Relaxed point defects in Ga4GeSb2Te (I-4)

Each is one defect in a periodic cell, named by the atoms that it adds and removes. Nearby atoms may have rearranged, and its site needn't be the most stable one. Unless it was free, the lattice is the bulk crystal's, which may come from another functional.

Ge in place of one Sb atom (Ga64Ge17Sb31Te16, charge -1), relaxed in r2SCAN:
128
Lattice="0 -12.1043 -12.0797 -12.1043 0 -12.0797 12.1043 0 -12.0797" pbc="T T T"
Te -3.009 -12.086 -33.215
Ga -1.453 -10.346 -31.701
Sb -0.02 -12.073 -30.229
Ge -2.982 -9.1 -30.226
Ga -4.391 -10.531 -28.835
Ga 1.641 -10.544 -28.834
Ga -1.635 -7.611 -28.835
Sb -9.078 -12.101 -27.172
Sb 3.025 -12.102 -27.186
Te -6.046 -9.082 -27.183
Te 0.004 -9.077 -27.184
Ga 4.592 -10.726 -25.552
Ga -4.59 -7.425 -25.552
Ga -1.462 -4.668 -25.551
Ga -7.53 -10.709 -25.528
Ga -1.459 -10.719 -25.55
Ga 1.462 -7.432 -25.549
Ge -6.057 -12.1 -24.151
Ge 6.053 -12.101 -24.153
Sb -3.027 -9.074 -24.165
Sb 3.029 -9.077 -24.164
Ge -6.053 -6.052 -24.153
Ge 6.056 -6.053 -24.151
Ge 0 -6.049 -24.154
Ge -12.089 -12.062 -24.113
Sb -9.106 -9.087 -24.132
Ga -4.669 -10.636 -22.772
Ga 1.39 -10.642 -22.776
Ga 7.462 -10.646 -22.784
Ga -7.458 -7.508 -22.783
Ga -1.388 -7.512 -22.775
Ga 4.671 -7.518 -22.77
Ga -4.663 -4.586 -22.78
Ga 1.386 -4.581 -22.773
Ga -1.391 -1.442 -22.777
Ga -10.83 -10.528 -22.661
Te -9.1 -12.086 -21.148
Te 3.03 -12.102 -21.139
Ge -12.102 -9.077 -21.134
Sb -6.067 -9.077 -21.14
Sb 0.001 -9.079 -21.138
Sb 6.069 -9.08 -21.139
Te -9.091 -6.069 -21.135
Te -3.025 -6.051 -21.139
Te 3.029 -6.049 -21.139
Sb -6.052 -3.027 -21.138
Sb 0.003 -3.013 -21.137
Ga -10.647 -7.808 -19.622
Ga -7.642 -10.461 -19.501
Ga -1.564 -10.459 -19.503
Ga 4.499 -10.451 -19.506
Ga -4.496 -7.701 -19.509
Ga 1.566 -7.694 -19.505
Ga 7.645 -7.694 -19.503
Ga -7.63 -4.415 -19.517
Ga -1.558 -4.398 -19.508
Ga 4.495 -4.402 -19.5
Ga -4.473 -1.635 -19.519
Ga 1.566 -1.622 -19.497
Sb -12.081 -6.08 -18.151
Sb -6.056 -12.099 -18.127
Ge -9.12 -9.054 -18.147
Ge -3.029 -9.076 -18.112
Ge 3.028 -9.077 -18.112
Sb 6.06 -6.055 -18.127
Sb -6.055 -6.049 -18.124
Sb 0.002 -6.047 -18.122
Ge -9.079 -3.026 -18.113
Ge -3.025 -3.022 -18.113
Ge 3.023 -3.022 -18.116
Ga -7.71 -7.623 -16.757
Ga -4.417 -10.542 -16.733
Ga 1.637 -10.537 -16.73
Ga -1.634 -7.617 -16.732
Ga 4.42 -7.613 -16.734
Ga -10.475 -4.5 -16.75
Ga -4.41 -4.491 -16.735
Ga 1.642 -4.484 -16.73
Ga 7.691 -4.487 -16.736
Ga -7.69 -1.559 -16.736
Ga -1.627 -1.55 -16.749
Ga 4.417 -1.564 -16.737
Sb -3.024 -12.102 -15.098
Te -6.053 -9.073 -15.102
Te 0.004 -9.076 -15.093
Sb -9.078 -6.052 -15.103
Sb -3.023 -6.055 -15.092
Sb 3.028 -6.052 -15.098
Sb 9.084 -6.054 -15.107
Te -12.097 -3.02 -15.096
Te -6.05 -3.025 -15.099
Te -0.003 -3.03 -15.095
Te 6.056 -3.025 -15.1
Sb -3.025 -0.001 -15.102
Ga -7.516 -4.672 -13.463
Ga 4.592 -4.669 -13.467
Ga -4.587 -1.377 -13.461
Ga 1.466 -1.378 -13.47
Ga 7.516 -1.378 -13.466
Ga -1.468 -10.728 -13.449
Ga -4.572 -7.443 -13.447
Ga 1.473 -7.422 -13.447
Ga -1.45 -4.695 -13.442
Ga -10.652 -1.352 -13.44
Sb -2.995 -9.064 -12.053
Sb -9.079 -3.018 -12.082
Sb -3.024 -3.03 -12.082
Sb 3.024 -3.025 -12.085
Sb 9.083 -3.022 -12.085
Ge -0.001 0 -12.074
Ge -0.015 -6.09 -12.033
Ga -4.65 -4.604 -10.683
Ga 1.395 -4.609 -10.699
Ga -1.383 -1.468 -10.693
Ga 4.666 -1.464 -10.699
Ga -7.452 -1.447 -10.682
Ga -1.271 -7.626 -10.581
Te -2.999 -6.069 -9.069
Sb -6.051 -3.027 -9.062
Sb 0.001 -3.04 -9.059
Te -3.025 0 -9.061
Ga -1.563 -4.427 -7.418
Ga 1.561 -1.65 -7.431
Ga -4.491 -1.647 -7.423
Ge -3.022 -3.028 -6.038
Sb 0.001 -0.001 -6.043
Sb 6.059 0.001 -6.046
Ga -1.64 -1.566 -4.653
